Relaxed structures from a DFT study of cyclo[C(O)CCHCHCHCCH2CH2] adsorbed on Rh(211)

They can include metastable forms and reference structures, such as a clean host or a free molecule. Learned potentials proposed many of the starting structures, and made any amorphous part.

A slab (C8H7ORh72), relaxed in rev-vdW-DF2 with the first 36 atoms held:
88
Lattice="10.4379 0 0 -2.0876 10.227 0 0 0 25" pbc="T T F"
Rh 9.394 0.852 6
Rh 7.307 2.557 6
Rh 5.219 4.261 6
Rh 3.131 5.966 6
Rh 1.044 7.67 6
Rh -1.044 9.375 6
Rh 3.479 0 6.778
Rh 1.392 1.704 6.778
Rh -0.696 3.409 6.778
Rh 7.654 5.114 6.778
Rh 5.567 6.818 6.778
Rh 3.479 8.523 6.778
Rh 5.915 0.852 7.556
Rh 3.827 2.557 7.556
Rh 1.74 4.261 7.556
Rh -0.348 5.966 7.556
Rh 8.002 7.67 7.556
Rh 5.915 9.375 7.556
Rh 0 0 8.334
Rh 8.35 1.704 8.334
Rh 6.263 3.409 8.334
Rh 4.175 5.114 8.334
Rh 2.088 6.818 8.334
Rh 0 8.523 8.334
Rh 2.436 0.852 9.112
Rh 0.348 2.557 9.112
Rh 8.698 4.261 9.112
Rh 6.611 5.966 9.112
Rh 4.523 7.67 9.112
Rh 2.436 9.375 9.112
Rh 6.959 0 9.89
Rh 4.871 1.704 9.89
Rh 2.783 3.409 9.89
Rh 0.696 5.114 9.89
Rh -1.392 6.818 9.89
Rh 6.959 8.523 9.89
Rh 3.118 5.959 10.642
Rh 9.385 0.839 10.658
Rh 7.296 2.542 10.659
Rh 5.221 4.247 10.663
Rh 1.031 7.667 10.651
Rh -1.05 9.367 10.661
Rh 1.376 1.691 11.392
Rh 9.714 3.386 11.399
Rh 7.639 5.089 11.405
Rh 5.56 6.784 11.419
Rh 3.461 8.504 11.396
Rh 1.376 10.215 11.395
Rh 5.903 0.872 12.197
Rh 3.827 2.561 12.179
Rh 1.743 4.256 12.185
Rh -0.367 5.971 12.177
Rh 8.002 7.664 12.195
Rh 5.918 9.368 12.174
Rh 8.36 1.689 13.021
Rh 4.133 5.134 12.993
Rh 2.057 6.825 13.02
Rh -0.013 8.515 13.036
Rh -2.084 10.22 13.041
Rh 6.285 3.411 13.179
Rh 2.408 0.833 13.696
Rh 0.358 2.538 13.692
Rh 8.76 4.24 13.729
Rh 4.45 7.695 13.678
Rh 2.411 9.383 13.695
Rh 6.519 5.966 13.869
Rh 2.74 3.41 14.447
Rh 0.722 5.079 14.415
Rh 4.828 10.2 14.415
Rh 4.834 1.627 14.464
Rh -1.37 6.766 14.52
Rh 6.865 8.5 14.471
C 6.469 4.257 15.042
C 7.849 4.186 15.623
C 6.525 6.915 15.698
O 4.458 3.249 15.882
C 5.314 4.214 15.926
H 4.372 6.986 15.983
H 8.13 3.223 16.078
C 8.458 5.365 16.241
C 7.844 6.657 16.293
C 5.288 6.71 16.545
H 9.311 5.178 16.901
C 5.153 5.242 17.016
H 8.206 7.355 17.062
H 5.329 7.373 17.431
H 4.183 5.079 17.509
H 5.945 5.038 17.762

A slab (C8H7ORh72), relaxed in rev-vdW-DF2 with the first 36 atoms held:
88
Lattice="10.4379 0 0 -2.0876 10.227 0 0 0 25" pbc="T T F"
Rh 9.394 0.852 6
Rh 7.307 2.557 6
Rh 5.219 4.261 6
Rh 3.131 5.966 6
Rh 1.044 7.67 6
Rh -1.044 9.375 6
Rh 3.479 0 6.778
Rh 1.392 1.704 6.778
Rh -0.696 3.409 6.778
Rh 7.654 5.114 6.778
Rh 5.567 6.818 6.778
Rh 3.479 8.523 6.778
Rh 5.915 0.852 7.556
Rh 3.827 2.557 7.556
Rh 1.74 4.261 7.556
Rh -0.348 5.966 7.556
Rh 8.002 7.67 7.556
Rh 5.915 9.375 7.556
Rh 0 0 8.334
Rh 8.35 1.704 8.334
Rh 6.263 3.409 8.334
Rh 4.175 5.114 8.334
Rh 2.088 6.818 8.334
Rh 0 8.523 8.334
Rh 2.436 0.852 9.112
Rh 0.348 2.557 9.112
Rh 8.698 4.261 9.112
Rh 6.611 5.966 9.112
Rh 4.523 7.67 9.112
Rh 2.436 9.375 9.112
Rh 6.959 0 9.89
Rh 4.871 1.704 9.89
Rh 2.783 3.409 9.89
Rh 0.696 5.114 9.89
Rh -1.392 6.818 9.89
Rh 6.959 8.523 9.89
Rh 5.21 4.248 10.647
Rh 3.13 5.97 10.641
Rh 1.04 7.664 10.647
Rh 9.386 0.84 10.664
Rh 7.296 2.548 10.651
Rh -1.056 9.366 10.662
Rh 1.357 1.683 11.433
Rh 9.732 3.383 11.419
Rh 7.655 5.078 11.43
Rh 5.559 6.79 11.396
Rh 3.474 8.509 11.382
Rh 1.372 10.209 11.391
Rh 5.905 0.853 12.169
Rh 3.808 2.569 12.188
Rh 1.746 4.268 12.169
Rh -0.362 5.952 12.17
Rh 8.005 7.684 12.181
Rh 5.919 9.361 12.181
Rh 8.329 1.696 13.037
Rh 6.232 3.415 12.993
Rh 4.169 5.119 13.007
Rh 2.088 6.82 13.017
Rh -0.008 8.52 13.03
Rh 10.415 0.018 13.228
Rh 2.49 0.813 13.688
Rh 6.595 5.949 13.695
Rh 4.499 7.635 13.69
Rh 2.437 9.345 13.687
Rh 0.403 2.555 13.905
Rh 8.623 4.23 13.872
Rh 4.858 1.638 14.401
Rh 0.693 5.146 14.418
Rh 9.004 6.816 14.41
Rh 6.881 8.399 14.437
Rh 4.783 10.123 14.447
Rh 2.866 3.401 14.453
C 10.011 1.005 14.99
C 8.591 1.44 15.123
C 8.221 2.804 15.568
C 0.15 3.707 15.716
H 7.977 0.678 15.759
H 7.187 2.912 15.913
C 9.147 3.822 15.939
H 1.308 0.161 15.982
C 0.31 0.551 16.247
O 2.326 3 16.413
C 1.05 2.886 16.48
H 8.79 4.611 16.613
H 8.107 9.941 16.719
C 0.483 1.72 17.254
H 9.953 1.986 17.704
H 1.185 1.426 18.047

A slab (C8H7ORh72), relaxed in rev-vdW-DF2 with the first 36 atoms held:
88
Lattice="10.4379 0 0 -2.0876 10.227 0 0 0 25" pbc="T T F"
Rh 9.394 0.852 6
Rh 7.307 2.557 6
Rh 5.219 4.261 6
Rh 3.131 5.966 6
Rh 1.044 7.67 6
Rh -1.044 9.375 6
Rh 3.479 0 6.778
Rh 1.392 1.704 6.778
Rh -0.696 3.409 6.778
Rh 7.654 5.114 6.778
Rh 5.567 6.818 6.778
Rh 3.479 8.523 6.778
Rh 5.915 0.852 7.556
Rh 3.827 2.557 7.556
Rh 1.74 4.261 7.556
Rh -0.348 5.966 7.556
Rh 8.002 7.67 7.556
Rh 5.915 9.375 7.556
Rh 0 0 8.334
Rh 8.35 1.704 8.334
Rh 6.263 3.409 8.334
Rh 4.175 5.114 8.334
Rh 2.088 6.818 8.334
Rh 0 8.523 8.334
Rh 2.436 0.852 9.112
Rh 0.348 2.557 9.112
Rh 8.698 4.261 9.112
Rh 6.611 5.966 9.112
Rh 4.523 7.67 9.112
Rh 2.436 9.375 9.112
Rh 6.959 0 9.89
Rh 4.871 1.704 9.89
Rh 2.783 3.409 9.89
Rh 0.696 5.114 9.89
Rh -1.392 6.818 9.89
Rh 6.959 8.523 9.89
Rh 9.374 0.846 10.636
Rh 7.295 2.556 10.645
Rh -1.05 9.361 10.646
Rh 5.209 4.25 10.664
Rh 3.124 5.954 10.657
Rh 1.031 7.665 10.662
Rh 1.375 1.684 11.396
Rh 9.728 3.391 11.397
Rh 7.646 5.102 11.397
Rh 5.553 6.803 11.401
Rh 3.448 8.506 11.436
Rh 1.374 10.198 11.43
Rh 5.902 0.836 12.167
Rh 3.821 2.554 12.185
Rh 1.762 4.25 12.189
Rh -0.34 5.963 12.189
Rh 8.009 7.666 12.18
Rh 5.914 9.371 12.178
Rh 10.4 0.025 12.957
Rh 8.327 1.707 13.019
Rh 6.268 3.429 13.021
Rh 2.098 6.783 12.99
Rh 4.177 5.104 13.052
Rh -0.031 8.561 13.107
Rh 0.301 2.565 13.678
Rh 8.686 4.266 13.708
Rh 6.621 5.955 13.714
Rh 4.552 7.658 13.705
Rh 2.368 0.859 13.769
Rh 2.424 9.307 13.863
Rh 4.921 1.673 14.413
Rh 0.68 5.051 14.424
Rh 6.953 8.499 14.43
Rh 4.88 10.192 14.401
Rh 2.717 3.301 14.545
Rh -1.327 6.791 14.463
C -0.207 8.594 15.205
C 1.236 8.624 15.566
C 2.591 1.537 15.674
H 1.648 7.636 15.815
O 8.016 9.195 15.975
C 2.059 9.722 16.015
C 3.889 0.944 16.073
C -1.144 9.29 16.064
H 0.503 1.75 16.274
H 2.947 9.414 16.582
C 1.474 1.425 16.689
H 4.435 1.453 16.893
C -0.738 10.193 17.206
H 1.699 2.088 17.548
H 0.207 9.872 17.665
H -1.533 10.15 17.964

A slab (C8H7ORh72), relaxed in rev-vdW-DF2 with the first 36 atoms held:
88
Lattice="10.4379 0 0 -2.0876 10.227 0 0 0 25" pbc="T T F"
Rh 9.394 0.852 6
Rh 7.307 2.557 6
Rh 5.219 4.261 6
Rh 3.131 5.966 6
Rh 1.044 7.67 6
Rh -1.044 9.375 6
Rh 3.479 0 6.778
Rh 1.392 1.704 6.778
Rh -0.696 3.409 6.778
Rh 7.654 5.114 6.778
Rh 5.567 6.818 6.778
Rh 3.479 8.523 6.778
Rh 5.915 0.852 7.556
Rh 3.827 2.557 7.556
Rh 1.74 4.261 7.556
Rh -0.348 5.966 7.556
Rh 8.002 7.67 7.556
Rh 5.915 9.375 7.556
Rh 0 0 8.334
Rh 8.35 1.704 8.334
Rh 6.263 3.409 8.334
Rh 4.175 5.114 8.334
Rh 2.088 6.818 8.334
Rh 0 8.523 8.334
Rh 2.436 0.852 9.112
Rh 0.348 2.557 9.112
Rh 8.698 4.261 9.112
Rh 6.611 5.966 9.112
Rh 4.523 7.67 9.112
Rh 2.436 9.375 9.112
Rh 6.959 0 9.89
Rh 4.871 1.704 9.89
Rh 2.783 3.409 9.89
Rh 0.696 5.114 9.89
Rh -1.392 6.818 9.89
Rh 6.959 8.523 9.89
Rh 3.129 5.953 10.638
Rh 1.034 7.665 10.645
Rh -1.057 9.37 10.647
Rh 9.387 0.843 10.666
Rh 7.306 2.552 10.665
Rh 5.214 4.253 10.657
Rh 1.382 1.679 11.419
Rh 9.74 3.389 11.398
Rh 7.642 5.106 11.399
Rh 5.541 6.803 11.417
Rh 3.47 8.505 11.427
Rh 1.377 10.207 11.445
Rh 5.921 0.845 12.169
Rh 3.831 2.542 12.184
Rh 1.739 4.259 12.191
Rh -0.351 5.96 12.18
Rh 7.984 7.68 12.18
Rh 5.893 9.384 12.206
Rh 2.069 6.796 12.933
Rh 10.435 0.002 13.032
Rh 6.284 3.428 13.031
Rh 4.18 5.104 13.023
Rh -0.041 8.507 12.981
Rh 8.359 1.719 13.051
Rh 0.36 2.551 13.711
Rh 8.731 4.267 13.707
Rh 6.587 5.962 13.699
Rh 2.441 0.812 13.85
Rh 4.444 7.638 13.825
Rh 2.336 9.28 13.913
Rh 4.89 1.748 14.406
Rh 2.76 3.398 14.413
Rh 8.985 6.785 14.417
Rh 6.947 8.464 14.42
Rh 0.709 5.151 14.471
Rh 4.862 10.201 14.469
C 3.304 8.183 15.447
C 1.248 10.131 15.467
O 1.856 6.265 15.845
H -0.306 8.639 15.77
C 2.206 7.457 16.092
C 4.314 0.784 16.16
C 4.071 9.226 16.183
C 0.437 9.214 16.359
C 5.655 0.318 16.464
H 4.894 8.873 16.82
H 3.903 1.531 16.859
C 1.368 8.223 17.102
H -0.131 9.82 17.092
H 6.235 0.929 17.162
H 0.767 7.5 17.671
H 2.018 8.776 17.799
